Relaxed surfaces of V13O16 (I-43m)

Miller indices refer to the conventional cell with roughly a = 8.4 Å. A slab's termination, or an adsorbate's site, needn't be the most stable one. Unless it was free, the lattice is the bulk crystal's, which may come from another functional.

A (100) slab (96 O and 78 V atoms), relaxed in r2SCAN with the first 58 atoms held:
174
Lattice="11.9165 0 0 0.0906 11.6999 0 0 0 25.3012" pbc="T T F"
V 5.913 1.484 11.518
V 0.063 4.374 11.523
V 11.916 7.334 11.518
V 6.066 10.224 11.523
O 1.534 0.011 11.564
V 2.967 1.441 11.614
V 8.978 1.455 11.615
O 4.44 2.894 11.625
O 1.537 2.965 11.62
V 3.012 4.418 11.609
V 8.92 4.404 11.609
O 4.446 5.843 11.561
O 7.537 5.861 11.564
V 3.065 7.305 11.615
V 8.971 7.291 11.614
O 10.443 8.744 11.625
O 7.54 8.815 11.62
V 3.007 10.254 11.609
V 9.015 10.268 11.609
O 10.45 11.693 11.561
O 7.432 0.048 11.676
O 7.491 2.881 11.66
O 10.404 2.979 11.665
O 10.462 5.811 11.675
O 1.519 5.898 11.676
O 1.578 8.731 11.66
O 4.491 8.829 11.665
O 4.549 11.661 11.675
V 11.906 0.008 12.605
V 5.993 5.858 12.605
O 5.952 1.436 13.593
O 11.938 4.432 13.594
O 11.956 7.286 13.593
O 6.025 10.282 13.594
O 3.012 1.55 13.74
O 8.853 1.55 13.74
O 2.959 4.319 13.734
O 9.032 4.321 13.734
O 2.94 7.4 13.74
O 9.015 7.4 13.74
O 3.119 10.171 13.734
O 8.963 10.169 13.734
V 4.408 0.029 13.76
O 0.016 1.483 13.762
V 1.436 2.93 13.781
V 4.536 2.939 13.783
V 10.499 2.896 13.764
V 7.384 2.978 13.755
O 5.945 4.388 13.775
V 1.563 5.842 13.762
V 10.411 5.879 13.76
O 6.019 7.333 13.762
V 4.587 8.746 13.764
V 1.471 8.828 13.755
V 7.44 8.78 13.781
V 10.54 8.788 13.783
O 11.948 10.237 13.775
V 7.567 11.692 13.762
O 10.386 5.826 7.144
O 4.473 11.676 7.144
O 7.513 0.003 7.218
O 1.6 5.853 7.218
V 0.029 1.574 7.336
O 4.509 5.842 7.348
V 6.032 7.424 7.336
O 10.512 11.692 7.348
V 5.998 4.249 7.386
O 7.515 5.83 7.353
V 0.085 10.099 7.386
O 1.602 11.68 7.353
V 3.068 1.372 7.526
V 8.882 1.402 7.517
O 1.64 2.877 7.482
O 10.342 2.856 7.457
O 4.373 2.968 7.494
O 7.579 2.968 7.469
V 9.056 4.426 7.52
V 2.941 4.46 7.513
V 9.072 7.222 7.526
V 2.969 7.252 7.517
O 4.429 8.706 7.457
O 7.643 8.727 7.482
O 1.666 8.818 7.469
O 10.376 8.818 7.494
V 3.143 10.275 7.52
V 8.945 10.31 7.513
V 11.933 5.842 8.201
V 6.02 11.692 8.201
O 11.913 1.473 9.361
O 6.008 4.422 9.387
O 6 7.323 9.361
O 0.095 10.272 9.387
V 1.514 0.02 9.499
V 10.409 0.027 9.499
O 5.936 1.401 9.487
O 8.999 1.548 9.537
O 2.899 1.583 9.536
V 4.578 2.872 9.528
V 7.371 2.857 9.541
V 1.432 3.017 9.514
V 10.495 2.972 9.541
O 3.116 4.316 9.527
O 8.88 4.295 9.536
O 11.911 4.428 9.502
V 4.496 5.877 9.499
V 7.518 5.87 9.499
O 11.94 7.251 9.487
O 3.086 7.398 9.537
O 8.902 7.433 9.536
V 1.458 8.707 9.541
V 10.581 8.722 9.528
V 4.582 8.822 9.541
V 7.436 8.867 9.514
O 2.967 10.145 9.536
O 9.12 10.166 9.527
O 5.998 10.278 9.502
O 4.455 0.009 15.834
O 7.415 0.014 15.829
V 11.862 1.481 15.77
O 10.37 2.88 15.836
O 7.501 2.998 15.833
V 6.006 4.402 15.78
O 1.502 5.864 15.829
O 10.459 5.859 15.834
V 5.949 7.331 15.77
O 4.457 8.73 15.836
O 1.588 8.848 15.833
V 0.093 10.252 15.78
O 1.472 0.065 15.937
V 8.893 1.424 15.867
V 3.045 1.455 15.864
O 1.541 2.859 15.858
O 4.416 3.019 15.861
V 2.914 4.425 15.86
V 8.979 4.45 15.866
O 4.483 5.816 15.933
O 7.475 5.915 15.937
V 2.98 7.274 15.867
V 9.049 7.304 15.864
O 7.544 8.709 15.858
O 10.419 8.869 15.861
V 3.066 10.3 15.866
V 8.917 10.275 15.86
O 10.487 11.666 15.933
V 5.935 0.01 17.048
V 11.938 5.86 17.048
V 1.557 0.116 17.945
O 11.848 1.504 17.871
V 7.529 2.783 17.864
V 4.52 2.891 17.871
V 1.441 2.987 17.871
V 10.325 3.113 17.864
O 6.022 4.383 17.885
V 4.386 5.775 17.942
V 7.561 5.966 17.945
O 5.935 7.354 17.871
V 1.616 8.633 17.864
V 10.523 8.741 17.871
V 7.445 8.837 17.871
V 4.412 8.963 17.864
O 0.109 10.233 17.885
V 10.39 11.625 17.942
O 9.05 1.513 18.004
O 2.943 1.59 17.967
O 3.008 4.29 17.972
O 8.816 4.379 18.005
O 3.137 7.363 18.004
O 8.946 7.44 17.967
O 9.012 10.14 17.972
O 2.903 10.229 18.005
O 5.953 1.572 18.079
O 11.887 4.3 18.093
O 11.957 7.422 18.079
O 5.974 10.15 18.093

A (310) slab (64 O and 52 V atoms, net moment 0.5 μB), relaxed in r2SCAN with the first 43 atoms held:
116
Lattice="8.476 0 0 4.2124 13.2343 0 0 0 25.8189" pbc="T T F"
O 7.411 7.972 10.648
O 5.332 5.957 11.239
O 9.375 12.612 11.229
V 7.318 6.027 11.261
O 9.389 5.968 11.295
O 5.306 12.611 11.28
V 7.3 12.552 11.254
O 3.121 3.965 11.882
O 7.474 4.031 11.879
V 9.559 3.959 11.918
O 7.411 10.607 11.868
O 11.689 10.575 11.947
V 5.312 10.702 11.914
V 9.569 10.679 11.951
V 7.416 2.039 12.547
O 9.524 8.654 12.492
O 5.286 8.755 12.544
O 5.305 1.93 12.613
V 3.179 2.08 12.583
V 4.163 5.348 12.58
V 3.161 8.614 12.569
V 7.399 8.653 12.604
O 1.066 2.035 12.665
V 1.112 0.012 13.206
O 3.228 0.116 13.205
V 9.555 6.729 13.241
V 9.535 13.216 13.245
O 7.426 0.082 13.282
O 3.119 6.73 13.264
O 7.47 6.66 13.271
O 5.321 4.722 13.914
V 7.315 4.662 13.888
O 9.39 4.722 13.863
O 5.141 11.313 13.929
O 9.559 11.301 13.873
V 11.546 11.371 13.895
O 7.426 2.717 14.502
V 5.327 2.812 14.548
O 7.349 9.309 14.516
O 3.225 9.375 14.512
O 3.228 2.685 14.58
V 1.108 2.789 14.584
V 5.311 9.304 14.551
V 3.164 4.305 7.246
O 5.278 4.339 7.28
O 9.508 4.497 7.32
V 7.351 4.531 7.393
O 3.176 2.469 8.022
O 7.421 2.656 8.014
V 5.377 2.517 8.123
V 0.998 2.582 8.158
O 1.158 0.644 8.47
O 5.117 7.167 8.644
O 5.133 0.634 8.67
O 9.824 7.16 8.739
V 3.076 0.516 8.78
V 3.285 7.087 9.001
O 3.167 5.139 9.083
V 9.467 5.319 9.109
O 11.583 11.857 9.104
V 5.307 5.287 9.233
O 7.399 5.179 9.321
O 7.459 11.896 9.256
V 9.601 11.971 9.322
V 4.221 13.176 9.777
O 5.29 3.28 9.911
V 7.379 10.023 9.922
V 3.267 10.113 9.936
V 3.176 3.247 9.998
V 7.407 3.202 10.02
O 9.538 3.438 9.957
O 9.559 9.963 9.982
O 5.332 9.871 10.051
V 5.394 1.346 10.606
O 7.446 1.298 10.635
V 5.348 7.912 10.566
V 9.566 7.94 10.553
O 3.221 8.111 10.628
O 3.286 1.299 10.651
O 1.106 0.735 15.141
O 5.312 0.874 15.204
O 9.519 7.289 15.211
V 3.152 7.386 15.196
V 7.407 7.443 15.174
V 3.215 0.692 15.335
V 7.442 0.721 15.322
O 5.267 7.407 15.269
V 8.424 10.698 15.299
V 5.297 5.4 15.816
O 7.398 5.495 15.787
V 5.337 11.965 15.799
O 7.347 12.092 15.839
V 9.515 5.327 15.88
O 3.156 5.421 15.897
O 11.732 11.974 15.851
V 11.498 10.077 16.407
O 1.11 3.386 16.546
O 5.181 3.463 16.548
O 5.112 10.046 16.466
V 3.104 3.387 16.595
O 9.556 10.105 16.659
O 3.346 1.544 17.024
V 9.547 8.17 17.042
O 7.482 7.973 17.136
V 5.429 8.156 17.083
V 5.393 1.51 17.176
O 3.18 8.146 17.176
O 7.369 1.445 17.251
V 7.568 6.005 17.731
O 9.582 6.249 17.738
V 8.169 2.972 17.768
V 3.188 6.108 17.758
O 5.382 6.212 17.832
O 3.434 4.232 18.39
V 5.321 4.139 18.454
O 7.328 4.299 18.708

A (411) slab (96 O and 78 V atoms, net moment 2.5 μB), relaxed in r2SCAN with the first 71 atoms held:
174
Lattice="11.7003 0 0 5.7614 12.6543 0 0 0 27.9593" pbc="T T F"
O 10.218 2.45 11.579
O 1.372 2.454 11.582
V 4.275 8.722 11.606
V 7.233 8.801 11.64
O 4.321 2.413 11.746
O 7.267 2.361 11.74
V 2.863 3.735 12.236
V 8.666 3.734 12.207
O 8.631 10.167 12.228
O 11.586 10.205 12.182
V 11.651 3.84 12.253
O 5.699 10.11 12.268
O 14.566 10.15 12.265
V 11.6 8.401 12.646
O 10.082 5.133 12.689
O 4.231 5.243 12.728
O 13.162 5.176 12.698
O 7.309 5.283 12.736
V 7.167 11.55 12.708
V 10.144 11.528 12.705
V 13.031 11.503 12.691
V 15.98 11.577 12.724
O 11.67 0.253 13.139
O 2.918 0.247 13.205
O 8.683 0.238 13.245
V 5.741 6.563 13.219
O 5.851 0.269 13.266
V 8.723 6.666 13.26
V 14.531 6.655 13.276
V 4.317 1.681 13.601
V 7.276 1.76 13.635
O 4.322 8.064 13.574
O 7.176 8.068 13.577
O 10.125 8.027 13.741
O 13.071 7.975 13.736
O 8.674 3.127 14.224
O 11.628 3.164 14.177
V 8.667 9.349 14.231
V 14.47 9.348 14.202
V 5.755 9.454 14.248
O 2.908 3.11 14.26
O 5.741 3.07 14.263
V 11.642 1.361 14.641
V 4.322 4.537 14.719
V 7.209 4.51 14.704
V 10.187 4.488 14.7
V 13.074 4.462 14.687
O 15.886 10.747 14.684
O 7.266 10.79 14.693
O 10.035 10.857 14.723
O 13.113 10.897 14.731
O 5.774 5.867 15.134
O 2.787 5.852 15.24
O 8.722 5.861 15.201
V 11.545 12.177 15.214
O 11.655 5.883 15.262
V 8.634 12.269 15.271
V 14.527 12.28 15.255
O 4.364 1.024 15.57
O 7.218 1.028 15.572
V 10.121 7.295 15.597
V 13.08 7.374 15.63
O 1.413 0.934 15.731
O 10.168 0.987 15.736
V 2.812 2.307 16.198
V 8.71 2.309 16.226
V 5.797 2.414 16.243
O 14.478 8.741 16.219
O 5.732 8.778 16.172
O 8.712 8.724 16.256
O 11.545 8.684 16.258
O 11.404 9.088 7.448
V 12.907 10.447 7.673
V 10.062 10.391 7.944
O 5.704 11.826 8.099
O 11.577 11.799 8.215
O 14.488 11.611 8.274
O 8.594 11.679 8.322
V 5.734 10.049 8.701
V 10.117 0.218 8.802
V 1.376 0.262 8.813
V 4.334 0.405 8.901
V 7.36 0.408 8.899
O 10.118 6.813 8.856
O 13.069 6.919 8.853
V 11.526 8.014 9.034
O 5.825 1.668 9.058
O 11.614 1.703 9.215
O 2.79 1.629 9.307
O 8.817 1.699 9.28
V 8.828 8.158 9.385
O 13.039 9.586 9.5
V 14.357 8.12 9.574
O 4.29 9.209 9.589
V 1.458 3.178 9.657
V 10.098 3.202 9.679
O 7.194 9.305 9.703
O 10.139 9.531 9.726
O 5.776 4.565 10.126
V 14.646 10.716 10.205
V 8.523 10.79 10.214
O 2.83 4.549 10.317
O 11.632 4.528 10.254
O 8.732 4.569 10.348
V 11.581 10.944 10.261
V 5.798 2.745 10.562
V 10.208 5.936 10.697
V 13.064 5.95 10.684
O 9.951 12.173 10.725
O 13.204 12.156 10.717
V 4.381 5.735 10.765
V 7.147 5.756 10.769
O 15.932 12.302 10.757
O 7.225 12.36 10.763
O 11.605 7.374 11.06
V 11.625 1 11.219
O 8.604 7.207 11.227
O 14.632 7.203 11.24
O 5.797 7.258 11.246
V 8.74 1.033 11.281
V 2.9 1.081 11.284
O 4.244 3.703 16.651
O 7.279 3.733 16.679
O 10.018 3.899 16.745
V 5.755 6.951 16.7
V 7.196 10.045 16.687
V 13.003 10.132 16.723
V 15.996 10.088 16.704
V 10.141 10.164 16.733
O 13.212 3.885 16.752
V 11.637 5.154 17.238
O 8.585 11.466 17.195
O 11.577 11.512 17.183
O 14.554 11.48 17.175
V 2.959 5.24 17.279
V 8.56 5.229 17.336
O 5.771 11.474 17.252
V 1.399 0.3 17.608
V 10.237 0.258 17.634
O 10.128 6.62 17.589
O 13.099 6.703 17.6
O 4.213 6.615 17.675
O 7.301 6.62 17.669
O 5.72 1.619 18.137
O 8.721 1.714 18.14
V 8.671 7.989 18.121
V 14.642 8.074 18.132
O 2.749 1.713 18.193
V 11.517 8.071 18.193
O 11.632 1.649 18.301
V 7.024 3.085 18.626
V 4.318 2.962 18.695
O 13.069 9.262 18.674
O 7.346 9.386 18.707
O 10.044 9.371 18.684
O 15.958 9.425 18.74
V 10.137 3.161 18.798
V 11.571 12.494 18.841
V 13.099 3.156 18.865
O 2.935 4.292 18.99
O 8.61 4.287 18.996
V 14.389 10.687 19.05
O 11.607 4.303 19.061
V 5.826 10.625 19.079
V 8.725 10.858 19.113
O 16.003 12.035 19.574
O 7.162 12.192 19.602
V 8.821 0.794 19.731
O 10.064 12.09 19.827
O 13.193 12.122 19.766
V 2.901 0.883 20.082
V 11.698 1.008 20.197
O 10.089 1.968 20.514
O 1.391 2.157 20.609

A (310) slab (64 O and 52 V atoms, net moment 1.2 μB), relaxed in r2SCAN with the first 49 atoms held:
116
Lattice="8.476 0 0 4.2124 13.2343 0 0 0 25.1608" pbc="T T F"
V 5.316 6.505 10.602
O 7.354 6.51 10.567
O 3.231 6.576 10.563
O 7.446 13.12 10.631
V 5.326 13.224 10.635
V 3.173 4.584 11.232
O 5.281 11.199 11.177
O 9.519 11.3 11.229
O 9.538 4.475 11.297
O 5.299 4.58 11.349
V 7.413 4.625 11.268
V 8.396 7.893 11.264
V 7.394 11.159 11.253
V 11.632 11.198 11.288
V 1.08 2.526 11.929
V 5.345 2.557 11.891
O 7.461 2.661 11.889
V 5.313 9.274 11.925
O 7.352 9.275 11.949
O 3.184 2.628 11.967
O 3.227 9.205 11.956
O 5.147 7.268 12.547
O 1.104 0.612 12.558
O 5.161 0.624 12.613
V 3.09 0.682 12.579
V 3.072 7.207 12.572
O 9.555 7.267 12.599
O 3.183 5.263 13.187
V 9.56 5.357 13.233
V 9.544 11.849 13.236
O 7.458 11.921 13.197
O 11.582 11.855 13.201
O 7.461 5.231 13.265
V 5.341 5.334 13.269
O 5.296 3.309 13.81
V 8.411 0.003 13.898
V 3.171 3.308 13.922
V 7.409 3.269 13.887
O 9.534 3.411 13.863
O 5.29 9.82 13.931
V 7.401 9.929 13.866
V 11.64 9.97 13.901
O 9.527 9.925 13.983
V 9.572 7.902 14.525
O 3.213 8.006 14.523
O 3.242 1.315 14.59
V 5.328 1.384 14.559
O 7.367 1.385 14.583
V 5.308 7.871 14.563
O 5.658 9.759 7.266
O 9.241 9.685 7.368
O 3.053 1.234 7.574
V 7.435 9.549 7.715
O 7.381 7.694 7.802
O 3.155 7.727 8.009
V 9.564 7.803 8.004
O 7.703 1.228 8.094
V 1.185 1.336 8.148
V 5.25 7.959 8.074
O 9.564 5.782 8.365
V 4.054 2.373 8.638
V 7.482 12.739 8.606
V 7.392 5.879 8.658
O 5.269 6.019 8.661
O 5.346 12.59 8.652
V 11.648 12.559 8.669
V 3.172 5.89 8.755
O 9.56 12.458 8.77
O 3.19 3.959 9.235
V 5.326 10.516 9.167
V 9.605 10.509 9.235
O 7.47 10.689 9.246
O 7.549 3.971 9.336
V 9.598 4.067 9.274
O 11.658 10.534 9.31
V 7.399 2.067 9.801
O 5.372 1.882 9.922
V 3.035 8.587 9.919
O 9.492 8.558 9.865
O 1.009 1.987 9.956
O 5.121 8.552 10
V 9.537 13.232 10.643
O 11.663 13.217 10.551
O 7.439 7.945 14.65
O 5.406 5.948 15.235
O 9.469 5.929 15.193
O 5.255 12.457 15.238
O 9.389 12.499 15.171
V 7.299 12.563 15.238
V 7.409 5.906 15.389
O 7.533 3.916 15.772
O 7.37 10.551 15.827
V 9.57 3.833 15.903
O 3.153 3.901 15.934
O 11.616 10.32 15.942
V 9.478 10.428 15.995
V 5.261 10.498 15.953
V 3.121 1.959 16.398
O 5.249 1.906 16.503
V 7.379 2.029 16.473
V 4.036 5.447 16.49
V 3.272 8.315 16.521
O 5.297 8.602 16.494
V 7.406 8.54 16.574
O 9.598 8.513 16.551
O 1.062 2.081 16.772
V 9.436 13.208 17.014
V 1.094 0.06 17.077
V 9.444 6.392 17.055
O 3.156 0.159 17.176
O 7.636 6.59 17.249
O 7.373 0.197 17.328
O 2.955 6.636 17.428
V 11.614 11.585 17.452
O 9.709 11.347 17.691
O 5.047 11.363 17.653

A (110) slab (32 O and 26 V atoms, net moment 1.8 μB), relaxed in r2SCAN with the first 22 atoms held:
58
Lattice="7.221 0 0 2.2522 6.8668 0 0 0 26.5979" pbc="T T F"
O 4.008 1.615 11.724
V 7.667 1.665 11.765
V 2.837 3.391 11.846
O 6.498 3.428 11.767
O 8.743 5.048 11.841
V 5.171 5.09 11.815
V 7.584 6.834 11.793
O 4.011 6.86 11.881
O 3.978 4.289 13.238
V 2.756 5.92 13.249
O 6.555 0.781 13.296
O 1.622 2.451 13.26
O 6.403 5.967 13.255
V 2.92 0.8 13.36
V 7.633 4.193 13.355
V 5.22 0.01 14.738
O 1.566 0.032 14.786
O 4.053 1.627 14.803
V 7.618 1.742 14.824
O 6.445 3.345 14.752
V 4.567 3.429 14.786
O 8.728 5.225 14.782
O 6.353 1.095 7.384
O 4.335 3.983 7.471
V 5.355 2.455 7.919
V 9.316 6.844 8.718
V 2.923 3.455 8.802
O 3.954 6.797 8.757
O 4.013 1.694 8.936
O 8.859 5.034 8.886
V 5.05 5.2 8.904
O 6.407 3.57 8.979
V 2.808 0.742 10.223
V 7.7 4.269 10.231
O 1.698 2.562 10.345
O 6.329 5.951 10.327
O 6.511 0.79 10.365
V 5.314 2.467 10.395
O 4.071 4.141 10.357
V 2.868 0.743 16.22
V 7.584 4.204 16.192
O 6.464 0.711 16.265
O 1.591 2.483 16.279
V 2.77 5.908 16.298
O 6.452 5.97 16.325
O 3.955 4.222 16.394
V 7.604 1.674 17.726
V 2.761 3.257 17.747
V 5.222 5.043 17.733
O 8.752 5.043 17.672
O 3.922 6.781 17.713
O 3.883 1.515 17.8
O 6.534 3.442 17.759
V 7.492 6.819 17.831
V 2.779 0.704 19.193
O 1.606 2.477 19.226
V 7.644 4.229 19.162
O 6.411 5.954 19.256

A (211) slab (64 O and 52 V atoms, net moment 0.9 μB), relaxed in r2SCAN with the first 49 atoms held:
116
Lattice="7.221 0 0 -0.0869 11.9162 0 0 0 28.9937" pbc="T T F"
O 4.415 0.048 11.578
V 0.753 3.017 11.558
O 4.326 3.043 11.599
O 4.284 8.884 11.599
V 3.244 1.46 12.443
O 6.782 4.443 12.354
V 3.216 4.56 12.449
V 3.147 7.407 12.449
O 6.747 7.534 12.367
V 3.196 10.523 12.409
O 6.831 10.459 12.428
O 6.826 1.516 12.48
O 1.928 0.036 13.173
O 2.081 2.975 13.22
V 0.15 5.994 13.209
O 2.035 9.047 13.221
V 5.607 8.959 13.247
V 5.495 11.904 13.195
V 5.64 3.054 13.256
O 2.028 5.96 13.293
V 0.875 1.57 14.136
O 4.523 1.558 14.13
O 4.388 7.52 14.147
O 4.427 10.423 14.109
O 4.425 4.471 14.191
V 0.779 10.417 14.157
O 6.838 0.036 14.847
V 3.201 6.037 14.896
O 6.812 2.937 15.033
V 3.249 2.978 14.982
O 6.856 6.017 15.011
V 3.194 8.986 14.991
O 6.767 9.012 15.032
O 2.053 1.586 15.801
V 5.724 4.576 15.842
O 2.002 10.412 15.788
V 5.674 1.46 15.882
O 2.138 4.512 15.861
V 5.685 7.429 15.876
O 2.046 7.485 15.914
V 5.657 10.529 15.883
V 2.678 0.047 16.642
V 0.802 5.957 16.628
O 4.369 6.005 16.606
O 4.555 0.012 16.726
V 0.914 3.012 16.68
O 4.563 3.1 16.654
O 4.522 8.943 16.653
V 0.86 9.022 16.69
O 6.531 4.389 7.441
O 6.46 7.439 7.51
V 5.543 5.871 8.026
O 1.759 2.918 8.302
O 1.76 5.961 8.312
O 1.76 8.96 8.286
V 5.455 2.974 8.352
V 5.375 8.788 8.413
V 0.779 4.433 8.791
O 4.316 10.359 8.844
O 4.293 1.525 8.903
V 0.691 7.465 8.923
O 4.288 4.495 9.026
O 4.218 7.362 9.041
V 0.859 10.404 9.032
V 0.622 1.555 9.086
O 6.622 5.956 9.714
V 4.861 11.909 9.698
V 3.154 2.904 9.786
V 2.962 5.927 9.829
V 3.149 9.018 9.801
O 6.789 8.978 9.789
O 6.769 11.873 9.776
O 6.79 3.139 9.852
O 1.994 4.399 10.668
V 5.533 4.488 10.742
V 5.559 7.496 10.682
O 1.978 7.56 10.704
O 1.989 1.544 10.759
O 1.908 10.404 10.775
V 0.741 0.075 11.448
O 4.308 5.99 11.439
V 0.693 8.943 11.59
O 6.937 4.473 17.512
O 6.939 7.544 17.511
O 6.862 1.654 17.582
V 3.296 4.495 17.643
V 3.286 7.482 17.629
O 6.816 10.364 17.602
V 5.793 0.072 18.287
O 1.942 5.969 18.351
V 5.625 8.878 18.442
O 2.229 0.018 18.488
V 5.659 3.133 18.464
O 1.965 3.164 18.524
O 1.959 8.83 18.478
V 0.978 1.486 19.272
O 4.661 1.508 19.322
V 0.636 4.579 19.345
V 0.662 7.368 19.309
V 0.915 10.49 19.269
O 4.611 10.489 19.271
O 4.393 7.507 19.406
O 4.336 4.455 19.452
V 3.35 2.782 19.918
V 3.339 9.161 19.895
O 6.99 0.049 20.005
V 5.263 5.977 20.036
O 6.947 3 20.123
O 6.952 8.985 20.072
V 3.387 0.023 20.295
O 7.027 5.967 20.447
O 2.269 1.517 20.804
O 2.218 10.405 20.778
V 5.88 1.563 20.92
V 5.837 10.403 20.852
O 4.716 11.88 21.557
